Relaxed structures: I4/mmm Bi2O2Se(103) on P-3m1 Ge2Sb2Te5(0001)

3 cells of Bi2O2Se(103) on 6 of Ge2Sb2Te5(0001), with [31-1] along [11-20]; the film is strained by −0.5% and −4.5% in the plane and +3.1% along its normal. The learned potential PET-MAD placed the film on the substrate, for up to three pairs of terminations. DFT then relaxed up to 6 Å on each side of the interface, with the rest of the substrate held and the rest of the film rigid, and the same atoms of each slab alone.

The interface (48 Bi, 24 Ge, 48 O, 24 Sb, 24 Se and 60 Te atoms), relaxed in r2SCAN+rVV10:
228
Lattice="-8.4865 0 0 2.1216 -11.0243 0 0 0 69.12" pbc="T T F"
Te -4.24 -9.797 6.697
Te 0.003 -9.797 6.697
Te -6.362 -6.122 6.697
Te -2.118 -6.122 6.697
Te -4.24 -2.448 6.697
Te 0.003 -2.448 6.697
Sb -6.359 -11.021 8.403
Sb -2.116 -11.021 8.403
Sb -4.238 -7.346 8.403
Sb 0.006 -7.346 8.403
Sb -6.359 -3.671 8.403
Sb -2.116 -3.671 8.403
Te -6.363 -8.572 10.419
Te -2.12 -8.572 10.419
Te -4.241 -4.898 10.419
Te 0.002 -4.898 10.419
Te -6.363 -1.223 10.419
Te -2.12 -1.223 10.419
Ge -4.243 -9.799 12.079
Ge 0 -9.799 12.079
Ge -6.365 -6.125 12.079
Ge -2.122 -6.125 12.079
Ge -4.243 -2.45 12.079
Ge 0 -2.45 12.079
Te -4.243 -7.35 13.798
Te 0 -7.35 13.798
Te -6.365 -3.675 13.798
Te -2.122 -3.675 13.798
Te -4.243 0 13.798
Te 0 0 13.798
Ge -6.365 -8.575 15.516
Ge -2.122 -8.575 15.516
Ge -4.243 -4.9 15.516
Ge 0 -4.9 15.516
Ge -6.365 -1.225 15.516
Ge -2.122 -1.225 15.516
Te -4.243 -9.799 17.176
Te 0 -9.799 17.176
Te -6.365 -6.125 17.176
Te -2.122 -6.125 17.176
Te -4.243 -2.45 17.176
Te 0 -2.45 17.176
Sb -4.243 -7.35 19.205
Sb 0 -7.35 19.205
Sb -6.365 -3.675 19.205
Sb -2.122 -3.675 19.205
Sb -4.243 0 19.205
Sb 0 0 19.205
Te -6.365 -8.575 20.908
Te -2.122 -8.575 20.908
Te -4.243 -4.9 20.908
Te 0 -4.9 20.908
Te -6.365 -1.225 20.908
Te -2.122 -1.225 20.908
Te -4.243 -9.799 24.018
Te 0 -9.799 24.018
Te -6.365 -6.125 24.018
Te -2.122 -6.125 24.018
Te -4.243 -2.45 24.018
Te 0 -2.45 24.018
Sb -4.243 -7.35 25.721
Sb 0 -7.35 25.721
Sb -6.365 -3.675 25.721
Sb -2.122 -3.675 25.721
Sb -4.243 0 25.721
Sb 0 0 25.721
Te -6.365 -8.575 27.75
Te -2.122 -8.575 27.75
Te -4.243 -4.9 27.75
Te 0 -4.9 27.75
Te -6.365 -1.225 27.75
Te -2.122 -1.225 27.75
Ge -4.243 -9.799 29.409
Ge 0 -9.799 29.409
Ge -6.365 -6.125 29.409
Ge -2.122 -6.125 29.409
Ge -4.243 -2.45 29.409
Ge 0 -2.45 29.409
Te -4.243 -7.35 31.128
Te 0 -7.35 31.128
Te -6.365 -3.675 31.128
Te -2.122 -3.675 31.128
Te -4.243 0 31.128
Te 0 0 31.128
Ge -6.365 -8.575 32.847
Ge -2.122 -8.575 32.847
Ge -4.243 -4.9 32.847
Ge 0 -4.9 32.847
Ge -6.365 -1.225 32.847
Ge -2.122 -1.225 32.847
Te -4.214 -9.799 34.52
Te 0.021 -9.813 34.493
Te -6.367 -6.134 34.506
Te -2.144 -6.132 34.52
Te -4.246 -2.459 34.532
Te -0.014 -2.486 34.496
Sb -2.149 -10.971 36.509
Sb 2.109 -11.009 36.534
Sb -0.032 -7.363 36.501
Sb -4.262 -7.302 36.538
Sb -2.101 -3.687 36.516
Sb -6.312 -3.663 36.555
Te -6.423 -8.621 38.21
Te 0.01 -4.96 38.225
Te -6.322 -1.209 38.207
Te -2.08 -1.248 38.221
Te -2.145 -8.56 38.252
Te -4.247 -4.889 38.284
O -5.64 -10.474 40.806
O -6.344 -6.771 40.77
O -7.064 -3.135 40.773
Bi 0.518 -10.931 41.45
Bi -0.197 -7.254 41.423
Bi -0.948 -3.594 41.424
Se -2.768 -5.886 41.649
Se -2.094 -9.57 41.728
Bi -5.202 -8.549 41.708
Bi -5.921 -4.86 41.673
Se -3.507 -2.196 41.68
Bi -6.621 -1.212 41.688
O 1.202 -8.875 42.319
O 0.477 -5.223 42.29
O -0.226 -1.539 42.303
O -0.458 -7.293 43.648
O -1.169 -3.624 43.648
O 0.253 -10.965 43.673
Bi -2.699 -7.734 44.23
Bi -3.417 -4.056 44.233
Bi -4.119 -0.378 44.217
Se -4.827 -10.154 44.332
Se -5.533 -6.489 44.328
Se -6.245 -2.816 44.342
Bi 0.793 -8.97 44.589
Bi 0.086 -5.301 44.569
Bi -0.623 -1.634 44.579
O -1.378 -9.396 45.18
O -2.081 -5.724 45.178
O -2.788 -2.065 45.177
O -3.109 -7.834 46.537
O -3.817 -4.159 46.537
O -4.524 -0.485 46.537
Bi -5.32 -8.32 47.166
Bi -6.027 -4.646 47.166
Bi -6.734 -0.971 47.166
Se 1.043 -10.734 47.298
Se 0.336 -7.059 47.298
Se -0.371 -3.384 47.298
Bi -1.804 -9.492 47.42
Bi -2.511 -5.817 47.42
Bi -3.218 -2.142 47.42
O -4.01 -9.974 48.05
O -4.717 -6.299 48.05
O -5.424 -2.624 48.05
O -5.691 -8.417 49.437
O -6.398 -4.743 49.437
O -7.105 -1.068 49.437
Bi 0.585 -8.904 50.065
Bi -0.122 -5.229 50.065
Bi -0.829 -1.554 50.065
Se -2.246 -7.642 50.197
Se -2.953 -3.967 50.197
Se -3.66 -0.293 50.197
Bi -4.385 -10.075 50.32
Bi -5.093 -6.4 50.32
Bi -5.8 -2.725 50.32
O 1.895 -10.557 50.95
O 1.188 -6.882 50.95
O 0.481 -3.207 50.95
O 0.214 -9.001 52.336
O -0.493 -5.326 52.336
O -1.2 -1.651 52.336
Bi -1.996 -9.487 52.965
Bi -2.704 -5.812 52.965
Bi -3.411 -2.137 52.965
Se -4.827 -8.225 53.096
Se -5.534 -4.551 53.096
Se -6.241 -0.876 53.096
Bi 1.52 -10.658 53.219
Bi 0.812 -6.983 53.219
Bi 0.105 -3.309 53.219
O -1.394 -7.465 53.849
O -2.101 -3.791 53.849
O -2.808 -0.116 53.849
O -2.367 -9.584 55.235
O -3.075 -5.909 55.235
O -3.782 -2.234 55.235
Bi -4.578 -10.07 55.864
Bi -5.285 -6.395 55.864
Bi -5.992 -2.72 55.864
Se 1.078 -8.809 55.996
Se 0.371 -5.134 55.996
Se -0.336 -1.459 55.996
Bi -1.769 -7.567 56.118
Bi -2.476 -3.892 56.118
Bi -3.184 -0.217 56.118
O -3.975 -8.049 56.748
O -4.682 -4.374 56.748
O -5.39 -0.699 56.748
O -5.005 -10.154 58.102
O -5.712 -6.48 58.102
O -6.419 -2.805 58.102
Bi 1.308 -10.596 58.665
Bi 0.601 -6.921 58.665
Bi -0.106 -3.247 58.665
Se -1.527 -9.385 58.91
Se -2.234 -5.71 58.91
Se -2.942 -2.035 58.91
Bi -4.385 -8.151 59.081
Bi -5.092 -4.476 59.081
Bi -5.8 -0.801 59.081
O -6.631 -8.596 59.609
O -7.338 -4.921 59.609
O -8.045 -1.246 59.609
O 0.93 -10.674 60.969
O 0.223 -6.999 60.969
O -0.485 -3.324 60.969
Se -4.25 -9.991 61.561
Bi -1.876 -7.35 61.573
Se -4.957 -6.316 61.561
Bi -2.583 -3.675 61.573
Se -5.665 -2.641 61.561
Bi -3.29 -0.001 61.573
Bi 1.587 -8.636 61.817
Bi 0.879 -4.962 61.817
Bi 0.172 -1.287 61.817
O -0.696 -9.092 62.458
O -1.403 -5.417 62.458
O -2.111 -1.742 62.458

The strained slab of I4/mmm Bi2O2Se(103) alone (48 Bi, 48 O and 24 Se atoms), relaxed in r2SCAN+rVV10:
120
Lattice="-8.4865 0 0 2.1216 -11.0243 0 0 0 35.84" pbc="T T F"
O -5.648 -10.486 7.042
O -6.355 -6.811 7.042
O -7.061 -3.136 7.041
Bi 0.472 -10.954 7.726
Bi -0.235 -7.28 7.727
Bi -0.943 -3.605 7.727
Bi -5.229 -8.573 7.935
Bi -5.936 -4.898 7.935
Bi -6.643 -1.224 7.935
Se -2.07 -9.55 7.969
Se -2.777 -5.875 7.969
Se -3.484 -2.201 7.969
O 1.193 -8.898 8.59
O 0.486 -5.223 8.59
O -0.221 -1.548 8.59
O 0.253 -10.977 9.931
O -0.454 -7.302 9.932
O -1.162 -3.627 9.932
Bi -2.722 -7.749 10.51
Bi -3.43 -4.074 10.51
Bi -4.136 -0.399 10.509
Se -4.82 -10.153 10.63
Se -5.527 -6.479 10.629
Se -6.234 -2.804 10.629
Bi 0.791 -8.987 10.858
Bi 0.084 -5.312 10.858
Bi -0.623 -1.638 10.858
O -1.375 -9.411 11.46
O -2.082 -5.736 11.46
O -2.789 -2.062 11.46
O -3.111 -7.843 12.815
O -3.818 -4.168 12.815
O -4.525 -0.494 12.815
Bi -5.321 -8.329 13.443
Bi -6.029 -4.655 13.443
Bi -6.736 -0.98 13.443
Se 1.042 -10.743 13.575
Se 0.334 -7.068 13.575
Se -0.373 -3.393 13.575
Bi -1.806 -9.501 13.698
Bi -2.513 -5.826 13.698
Bi -3.22 -2.151 13.698
O -4.011 -9.983 14.328
O -4.719 -6.308 14.328
O -5.426 -2.633 14.328
O -5.692 -8.426 15.714
O -6.4 -4.752 15.714
O -7.107 -1.077 15.714
Bi 0.584 -8.913 16.343
Bi -0.124 -5.238 16.343
Bi -0.831 -1.563 16.343
Se -2.247 -7.651 16.474
Se -2.954 -3.976 16.474
Se -3.661 -0.302 16.474
Bi -4.387 -10.084 16.597
Bi -5.094 -6.409 16.597
Bi -5.801 -2.734 16.597
O 1.893 -10.566 17.227
O 1.186 -6.891 17.227
O 0.479 -3.216 17.227
O 0.213 -9.01 18.613
O -0.495 -5.335 18.613
O -1.202 -1.66 18.613
Bi -1.998 -9.496 19.242
Bi -2.705 -5.821 19.242
Bi -3.412 -2.146 19.242
Se -4.829 -8.234 19.374
Se -5.536 -4.56 19.374
Se -6.243 -0.885 19.374
Bi 1.518 -10.667 19.496
Bi 0.811 -6.992 19.496
Bi 0.104 -3.318 19.496
O -1.395 -7.474 20.126
O -2.102 -3.8 20.126
O -2.81 -0.125 20.126
O -2.369 -9.593 21.512
O -3.076 -5.918 21.512
O -3.783 -2.243 21.512
Bi -4.579 -10.079 22.141
Bi -5.286 -6.404 22.141
Bi -5.994 -2.729 22.141
Se 1.077 -8.818 22.273
Se 0.369 -5.143 22.273
Se -0.338 -1.468 22.273
Bi -1.771 -7.576 22.396
Bi -2.478 -3.901 22.396
Bi -3.185 -0.226 22.396
O -3.977 -8.057 23.026
O -4.684 -4.383 23.026
O -5.391 -0.708 23.026
O -5.006 -10.163 24.379
O -5.713 -6.489 24.379
O -6.42 -2.814 24.379
Bi 1.307 -10.605 24.942
Bi 0.6 -6.93 24.942
Bi -0.108 -3.256 24.942
Se -1.528 -9.394 25.188
Se -2.236 -5.719 25.188
Se -2.943 -2.044 25.188
Bi -4.387 -8.16 25.358
Bi -5.094 -4.485 25.358
Bi -5.801 -0.81 25.358
O -6.632 -8.605 25.887
O -7.34 -4.93 25.887
O -8.047 -1.255 25.887
O 0.928 -10.683 27.246
O 0.221 -7.008 27.246
O -0.486 -3.333 27.246
Se -4.252 -10 27.838
Se -4.959 -6.325 27.838
Se -5.666 -2.65 27.838
Bi -1.877 -7.359 27.851
Bi -2.584 -3.684 27.851
Bi -3.291 -0.01 27.851
Bi 1.585 -8.645 28.094
Bi 0.878 -4.971 28.094
Bi 0.171 -1.296 28.094
O -0.698 -9.101 28.735
O -1.405 -5.426 28.735
O -2.112 -1.751 28.735
